Relaxed structures: P-31m SrSb2O6(10-12) on P21/c TaON(100)

1 cell of SrSb2O6(10-12) on 2 of TaON(100), with [1-210] along [010]; the film is strained by −2.4% and −4.8% in the plane and +4.5% along its normal. The learned potential PET-MAD placed the film on the substrate, for up to three pairs of terminations. DFT then relaxed up to 6 Å on each side of the interface, with the rest of the substrate held and the rest of the film rigid, and the same atoms of each slab alone.

The interface (32 N, 80 O, 16 Sb, 8 Sr and 32 Ta atoms), relaxed in r2SCAN+rVV10:
168
Lattice="5.0313 0 0 0 10.3478 0 0 0 53.76" pbc="T T F"
O 1.169 0.209 7.308
O 1.349 2.797 7.307
O 1.169 5.383 7.308
O 1.349 7.971 7.307
Ta 2.158 1.402 8.45
Ta 2.158 6.575 8.45
Ta 0.357 3.987 8.453
Ta 0.357 9.161 8.453
N 3.767 0.172 9.04
N 3.779 2.757 9.043
N 3.767 5.346 9.04
N 3.779 7.931 9.043
N 1.295 0.059 9.794
N 1.22 2.645 9.795
N 1.295 5.233 9.794
N 1.22 7.819 9.795
Ta 4.754 1.399 10.409
Ta 2.793 3.986 10.407
Ta 4.754 6.573 10.409
Ta 2.793 9.16 10.407
O 3.395 2.288 11.535
O 4.152 4.875 11.534
O 3.395 7.462 11.535
O 4.152 10.049 11.534
O 0.858 1.373 12.188
O 1.659 3.96 12.187
O 0.858 6.547 12.188
O 1.659 9.134 12.187
Ta 2.291 2.242 13.292
Ta 0.225 4.829 13.292
Ta 2.291 7.416 13.292
Ta 0.225 10.003 13.292
N 3.742 0.995 14.023
N 3.805 3.582 14.023
N 3.742 6.169 14.023
N 3.805 8.756 14.023
N 1.29 0.886 14.582
N 1.226 3.473 14.582
N 1.29 6.06 14.582
N 1.226 8.647 14.582
Ta 4.807 2.226 15.314
Ta 2.74 4.813 15.314
Ta 4.807 7.4 15.314
Ta 2.74 9.987 15.314
O 4.168 0.496 16.438
O 3.379 3.083 16.438
O 4.168 5.67 16.438
O 3.379 8.257 16.438
O 0.864 2.208 17.056
O 1.652 4.795 17.056
O 0.864 7.382 17.056
O 1.652 9.969 17.056
Ta 0.225 0.478 18.18
Ta 2.291 3.065 18.18
Ta 0.225 5.652 18.18
Ta 2.291 8.239 18.18
N 3.742 1.818 18.911
N 3.805 4.405 18.911
N 3.742 6.992 18.911
N 3.805 9.579 18.911
N 1.29 1.709 19.47
N 1.226 4.296 19.47
N 1.29 6.883 19.47
N 1.226 9.47 19.47
Ta 2.74 0.463 20.201
Ta 4.807 3.049 20.201
Ta 2.74 5.636 20.201
Ta 4.807 8.223 20.201
O 4.157 1.335 21.343
O 3.377 3.891 21.327
O 4.195 6.482 21.291
O 3.375 9.091 21.312
O 1.624 0.44 21.949
O 1.661 5.608 21.936
O 0.868 8.2 21.949
O 0.87 3.022 21.98
Ta 0.265 6.462 23.038
Ta 2.258 9.077 23.043
Ta 0.243 1.331 23.114
Ta 2.287 3.862 23.099
N 3.713 7.791 23.637
N 3.825 5.24 23.674
N 3.755 0.071 23.753
N 3.743 2.64 23.858
N 1.308 2.53 24.444
N 1.236 5.144 24.367
N 1.274 7.719 24.441
N 1.23 10.288 24.398
Ta 4.705 9.034 24.936
Ta 2.847 6.486 25.018
Ta 4.739 3.996 25.091
Ta 2.775 1.244 25.179
O 3.384 4.91 26.057
O 3.99 7.551 26.132
O 4.114 2.336 26.262
O 3.92 10.107 26.283
O 1.691 1.085 26.921
O 0.591 4.119 27.049
Sb 0.427 2.242 27.731
O 2.345 6.03 28.117
Sr 0.313 9.219 28.393
O 4.952 6.817 28.799
O 4.478 1.211 28.919
Sb 0.87 5.06 28.884
O 1.456 3.166 29.164
O 2.738 8.315 29.711
O 4.216 4.594 29.776
Sb 3.316 6.399 29.782
O 1.746 5.539 30.629
Sr 3.293 2.516 30.747
O 5.007 9.547 30.732
O 2.45 0.274 31.295
Sb 3.354 8.869 31.519
O 3.941 6.973 31.604
O 0.211 1.751 32.174
Sb 0.847 10.231 32.353
O 1.783 8.503 32.625
O 2.451 3.205 33.078
Sr 0.85 6.338 33.129
O 4.273 9.488 33.188
O 4.956 4.161 33.681
Sb 0.855 2.433 33.919
O 1.484 0.567 34.088
O 2.729 5.617 34.582
Sb 3.36 3.752 34.75
O 4.29 2.025 34.989
O 4.974 7.046 35.481
Sr 3.365 10.196 35.541
O 1.757 2.998 35.6
O 2.44 8.019 36.094
Sb 3.371 6.291 36.331
O 4 4.425 36.501
O 0.213 9.475 36.994
Sb 0.845 7.61 37.162
O 1.775 5.883 37.401
O 2.458 0.556 37.894
Sr 0.85 3.706 37.953
O 4.273 6.856 38.012
O 4.956 1.529 38.506
Sb 0.855 10.149 38.743
O 1.484 8.283 38.913
O 2.729 2.985 39.406
Sb 3.36 1.12 39.575
O 4.29 9.741 39.813
O 4.974 4.414 40.306
O 1.757 0.366 40.425
Sr 3.365 7.564 40.366
O 2.432 5.405 40.891
Sb 3.366 3.674 41.137
O 3.998 1.809 41.32
O 0.251 6.9 41.92
Sb 0.855 5.03 41.998
O 1.777 3.289 42.231
Sr 0.882 1.039 42.711
O 4.245 4.312 42.786
O 2.519 8.294 42.862
O 5.002 9.27 43.509
Sb 0.919 7.535 43.722
O 1.497 5.609 43.812
O 2.717 0.426 44.206
Sb 3.403 8.896 44.596
O 5.029 2.281 44.703
O 4.339 7.117 44.795
Sr 3.544 4.711 45.026
O 1.837 8.077 45.391
Sb 3.68 1.379 45.616
O 4.081 9.924 46.218
O 2.774 2.771 46.434

The strained slab of P-31m SrSb2O6(10-12) alone (48 O, 16 Sb and 8 Sr atoms), relaxed in r2SCAN+rVV10:
72
Lattice="5.0313 0 0 0 10.3478 0 0 0 33.6" pbc="T T F"
O 1.444 0.837 7.107
O 0.152 4.023 7.341
Sb 0.54 2.218 7.935
O 2.382 5.851 8.169
Sr 0.672 9.224 8.513
O 4.913 6.81 8.76
O 4.232 1.313 8.852
Sb 0.82 5.038 8.967
O 1.499 3.16 9.352
O 2.72 8.315 9.738
Sb 3.304 6.393 9.831
O 4.252 4.666 10.046
O 1.705 5.635 10.692
Sr 3.336 2.544 10.844
O 4.997 9.622 10.761
O 2.435 0.288 11.312
Sb 3.36 8.899 11.547
O 3.964 7.033 11.629
O 0.227 1.769 12.225
Sb 0.851 10.25 12.407
O 1.786 8.526 12.653
O 2.451 3.231 13.13
Sr 0.851 6.363 13.177
O 4.274 9.513 13.235
O 4.957 4.187 13.729
Sb 0.856 2.458 13.967
O 1.485 0.592 14.136
O 2.73 5.643 14.63
Sb 3.361 3.777 14.798
O 4.292 2.05 15.037
O 4.975 7.072 15.529
O 1.759 3.023 15.648
Sr 3.367 10.221 15.589
O 2.442 8.045 16.142
Sb 3.372 6.316 16.379
O 4.001 4.45 16.549
O 0.215 9.501 17.042
Sb 0.846 7.635 17.21
O 1.776 5.908 17.449
O 2.459 0.582 17.942
Sr 0.851 3.731 18.001
O 4.274 6.881 18.06
O 4.957 1.555 18.554
Sb 0.856 10.174 18.791
O 1.485 8.308 18.961
O 2.73 3.011 19.454
Sb 3.361 1.145 19.623
O 4.292 9.766 19.861
O 4.975 4.44 20.354
Sr 3.367 7.589 20.414
O 1.759 0.391 20.473
O 2.433 5.431 20.939
Sb 3.367 3.7 21.185
O 3.999 1.834 21.368
Sb 0.856 5.056 22.046
O 0.252 6.926 21.968
O 1.778 3.314 22.279
Sr 0.883 1.064 22.759
O 4.247 4.337 22.834
O 2.521 8.319 22.91
O 5.003 9.296 23.557
Sb 0.92 7.561 23.77
O 1.499 5.634 23.86
O 2.718 0.451 24.254
Sb 3.405 8.922 24.644
O 5.03 2.307 24.751
O 4.34 7.142 24.843
Sr 3.545 4.737 25.074
O 1.839 8.103 25.439
Sb 3.682 1.404 25.664
O 4.082 9.949 26.266
O 2.775 2.797 26.482
